Relaxed structures: Pnma CaMnO3(010) on Fm-3m LiCl(100)

1 cell of CaMnO3(010) on 2 of LiCl(100), with [100] along [001]; the film is strained by −3.1% and −3.8% in the plane and +3.3% along its normal. The learned potential PET-MAD placed the film on the substrate, for up to three pairs of terminations. DFT then relaxed up to 6 Å on each side of the interface, with the rest of the substrate held and the rest of the film rigid, and the same atoms of each slab alone.

The interface (12 Ca, 16 Cl, 16 Li, 12 Mn and 36 O atoms), relaxed in r2SCAN+rVV10:
92
Lattice="3.5939 3.5939 0 -3.5939 3.5939 0 0 0 56" pbc="T T F"
Cl -3.591 3.591 7.163
Cl 0.003 3.591 7.163
Li -1.794 1.8 7.339
Li 1.8 1.8 7.339
Li -3.585 3.6 9.704
Li 0.009 3.6 9.704
Cl -1.797 5.388 9.769
Cl 1.797 5.388 9.769
Cl 0 0 12.288
Li -1.797 1.797 12.288
Li 1.797 1.797 12.288
Cl 0 3.594 12.288
Li 0 0 14.829
Cl -1.797 1.797 14.829
Cl 1.797 1.797 14.829
Li 0 3.594 14.829
Cl 0 0 17.371
Li -1.797 1.797 17.371
Li 1.797 1.797 17.371
Cl 0 3.594 17.371
Li 0 0 19.912
Cl -1.797 1.797 19.912
Cl 1.797 1.797 19.912
Li 0 3.594 19.912
Li 1.793 1.798 22.386
Li 1.796 5.389 22.386
Cl -0.002 3.594 22.465
Cl 0 7.186 22.464
Cl -1.786 1.786 24.961
Cl 1.781 1.812 24.961
Li -3.562 3.584 25.37
Li -0.017 3.633 25.368
O -0.096 3.667 27.44
O 0.063 7.101 27.44
Ca -1.756 1.879 27.631
Ca -1.725 5.441 27.631
O 0.362 1.793 29.258
O 1.783 3.966 29.259
Mn -0.007 3.584 29.36
Mn 3.574 3.597 29.359
O -1.811 3.223 29.531
O -0.381 5.388 29.532
O -0.166 0.19 31.3
O 0.178 3.437 31.298
Ca -1.894 5.268 31.31
Ca 1.662 5.305 31.31
O -1.797 3.255 32.963
O -0.347 5.398 32.961
Mn -0.003 0.009 33.193
Mn -0.003 3.602 33.192
O 0.34 1.807 33.424
O 1.791 3.947 33.422
Ca -1.656 1.912 35.106
Ca 1.882 1.966 35.107
O -0.224 3.796 35.107
O 0.171 6.983 35.106
O 0.34 1.807 36.789
O 1.791 3.947 36.79
Mn -0.003 0.009 37.021
Mn -0.003 3.603 37.021
O -1.797 3.255 37.25
O -0.347 5.399 37.254
O -0.176 0.222 38.934
O 0.218 3.409 38.935
Ca -1.888 5.237 38.935
Ca 1.65 5.292 38.934
O -1.797 3.255 40.62
O -0.347 5.398 40.617
Mn -0.003 0.009 40.849
Mn -0.003 3.602 40.849
O 0.34 1.807 41.081
O 1.791 3.947 41.078
Ca -1.656 1.912 42.763
Ca 1.882 1.966 42.763
O -0.224 3.796 42.763
O 0.171 6.983 42.763
O 0.343 1.82 44.467
O 1.795 3.963 44.469
Mn 0.002 0.026 44.678
Mn 0 3.622 44.678
O -1.796 3.272 44.91
O -0.347 5.418 44.915
O -0.173 0.24 46.602
O 0.21 3.443 46.603
Ca -1.85 5.276 46.679
Ca 1.657 5.364 46.678
O -1.789 3.347 48.374
O -0.271 5.425 48.371
Mn -0.052 0.06 48.469
Mn 0.032 3.567 48.469
O 0.384 1.81 48.792
O 1.785 4.004 48.789

The strained slab of Pnma CaMnO3(010) alone (12 Ca, 12 Mn and 36 O atoms), relaxed in r2SCAN+rVV10:
60
Lattice="3.5939 3.5939 0 -3.5939 3.5939 0 0 0 34.56" pbc="T T F"
O -0.108 3.668 6.618
O 0.065 7.09 6.618
Ca -1.755 1.889 6.772
Ca -1.715 5.442 6.772
O 0.391 1.792 8.409
O 1.783 3.995 8.41
Mn -0.007 3.584 8.522
Mn 3.574 3.597 8.522
O -1.811 3.19 8.682
O -0.413 5.387 8.683
O -0.165 0.185 10.473
O 0.173 3.438 10.471
Ca -1.896 5.266 10.485
Ca 1.661 5.302 10.486
O -1.801 3.251 12.145
O -0.351 5.394 12.143
Mn -0.007 3.598 12.375
Mn 3.587 3.599 12.375
O 0.336 1.802 12.607
O 1.787 3.943 12.604
Ca -1.66 1.908 14.289
Ca 1.878 1.962 14.289
O -0.228 3.791 14.289
O 0.167 6.979 14.289
O 0.336 1.802 15.971
O 1.787 3.943 15.972
Mn -0.007 3.599 16.203
Mn 3.587 3.599 16.203
O -1.801 3.251 16.432
O -0.351 5.394 16.436
O -0.18 0.218 18.117
O 0.214 3.405 18.117
Ca -1.892 5.233 18.118
Ca 1.645 5.288 18.117
O -1.801 3.251 19.802
O -0.351 5.394 19.8
Mn -0.007 3.598 20.031
Mn 3.587 3.599 20.031
O 0.336 1.802 20.263
O 1.787 3.943 20.26
Ca -1.66 1.908 21.945
Ca 1.878 1.962 21.945
O -0.228 3.791 21.945
O 0.167 6.979 21.945
O 0.339 1.816 23.649
O 1.791 3.959 23.651
Mn -0.002 0.022 23.86
Mn -0.004 3.618 23.86
O -1.8 3.268 24.092
O -0.351 5.413 24.097
O -0.177 0.235 25.785
O 0.206 3.439 25.785
Ca -1.854 5.272 25.861
Ca 1.653 5.359 25.86
O -1.793 3.343 27.557
O -0.275 5.421 27.554
Mn 0.028 3.563 27.651
Mn 3.538 3.649 27.651
O 0.381 1.806 27.975
O 1.781 4 27.971

The interface (12 Ca, 16 Cl, 16 Li, 12 Mn and 36 O atoms), relaxed in r2SCAN+rVV10:
92
Lattice="3.5939 3.5939 0 -3.5939 3.5939 0 0 0 56" pbc="T T F"
Cl -3.591 3.591 7.276
Cl 0.003 3.591 7.276
Li -1.794 1.8 7.452
Li 1.8 1.8 7.452
Li -3.585 3.6 9.816
Li 0.009 3.6 9.816
Cl -1.797 5.388 9.882
Cl 1.797 5.388 9.882
Cl 0 0 12.401
Li -1.797 1.797 12.401
Li 1.797 1.797 12.401
Cl 0 3.594 12.401
Li 0 0 14.942
Cl -1.797 1.797 14.942
Cl 1.797 1.797 14.942
Li 0 3.594 14.942
Cl 0 0 17.483
Li -1.797 1.797 17.483
Li 1.797 1.797 17.483
Cl 0 3.594 17.483
Li 0 0 20.025
Cl -1.797 1.797 20.025
Cl 1.797 1.797 20.025
Li 0 3.594 20.025
Li 1.793 1.799 22.476
Li 1.793 5.392 22.476
Cl -3.589 3.595 22.596
Cl -0.004 3.602 22.589
Cl -1.702 1.756 25.262
Cl 1.756 1.9 25.263
Li -0.045 7.137 26.024
Li -0.061 3.53 26.064
O -2.281 3.587 27.445
O -0.012 4.911 27.453
Mn -1.786 5.371 27.61
Mn 1.771 5.406 27.61
O -0.014 2.211 27.704
O 2.204 3.585 27.708
Ca 0.065 0.115 29.478
Ca 0.112 3.663 29.481
O -1.665 5.204 29.496
O 1.61 5.533 29.496
O -0.019 2.167 31.208
O 2.161 3.58 31.202
Mn 1.772 1.787 31.402
Mn 1.782 5.371 31.403
O -2.19 3.581 31.598
O -0.018 5.001 31.594
O 1.599 2.006 33.293
Ca -0.169 3.482 33.293
O 1.993 5.193 33.293
Ca -0.112 7.021 33.294
O -2.165 3.588 34.976
O -0.021 5.039 34.978
Mn 1.773 1.793 35.208
Mn 1.773 5.386 35.207
O -0.027 2.137 35.437
O 2.116 3.591 35.439
Ca 0.064 0.157 37.122
Ca 0.12 3.696 37.121
O -1.647 5.173 37.121
O 1.552 5.58 37.122
O -0.027 2.138 38.805
O 2.116 3.591 38.804
Mn 1.773 1.793 39.036
Mn 1.773 5.387 39.036
O -2.165 3.589 39.269
O -0.021 5.039 39.265
O 1.599 2.006 40.95
Ca -0.169 3.482 40.949
O 1.993 5.193 40.95
Ca -0.112 7.021 40.95
O -2.165 3.588 42.632
O -0.021 5.039 42.635
Mn 1.773 1.793 42.864
Mn 1.773 5.386 42.864
O -0.027 2.137 43.093
O 2.116 3.591 43.096
Ca 0.063 0.118 44.787
Ca 0.099 3.678 44.786
O -1.669 5.198 44.785
O 1.586 5.543 44.787
O -0.021 2.181 46.56
O 2.158 3.594 46.558
Mn 1.781 1.793 46.748
Mn 1.771 5.396 46.748
O -2.203 3.595 46.861
O -0.02 5.003 46.857
Ca -0.077 3.5 48.546
Ca 3.478 3.537 48.547
O -1.709 1.71 48.652
O 1.693 1.906 48.653

The strained slab of Pnma CaMnO3(010) alone (12 Ca, 12 Mn and 36 O atoms), relaxed in r2SCAN+rVV10:
60
Lattice="3.5939 3.5939 0 -3.5939 3.5939 0 0 0 34.56" pbc="T T F"
O -2.158 3.587 6.69
O -0.013 5.036 6.691
Mn -1.838 1.849 7.028
Mn -1.752 5.356 7.028
O -0.015 2.069 7.096
O 2.063 3.585 7.096
Ca 0.047 0.15 8.718
Ca 0.144 3.647 8.719
O -1.609 5.152 8.829
O 1.553 5.586 8.829
O -0.009 2.173 10.494
O 2.168 3.59 10.491
Mn 1.785 1.794 10.731
Mn 1.788 5.384 10.732
O -2.18 3.592 10.94
O -0.008 5.012 10.938
O -1.588 1.612 12.615
O 1.612 2.019 12.615
Ca -0.156 3.495 12.614
Ca -0.1 7.034 12.616
O -2.153 3.601 14.298
O -0.009 5.052 14.3
Mn 1.785 1.806 14.529
Mn 1.786 5.399 14.529
O -0.014 2.15 14.758
O 2.128 3.603 14.761
Ca 0.076 0.169 16.443
Ca 0.133 3.709 16.443
O -1.634 5.186 16.443
O 1.564 5.592 16.443
O -0.015 2.15 18.126
O 2.129 3.603 18.126
Mn 1.786 1.806 18.357
Mn 1.785 5.4 18.357
O -2.152 3.601 18.59
O -0.009 5.052 18.586
O -1.588 1.612 20.271
O 1.612 2.019 20.271
Ca -0.156 3.495 20.271
Ca -0.1 7.034 20.272
O -2.153 3.601 21.954
O -0.009 5.052 21.956
Mn 1.785 1.806 22.186
Mn 1.786 5.399 22.186
O -0.014 2.15 22.415
O 2.128 3.603 22.418
Ca 0.076 0.131 24.109
Ca 0.112 3.69 24.108
O -1.656 5.211 24.107
O 1.599 5.556 24.109
O -0.008 2.194 25.881
O 2.17 3.606 25.88
Mn -1.81 1.815 26.069
Mn 1.794 1.805 26.07
O -2.19 3.608 26.183
O -0.007 5.016 26.178
Ca -0.064 3.512 27.868
Ca 3.491 3.55 27.868
O -1.696 1.722 27.974
O 1.706 1.918 27.974
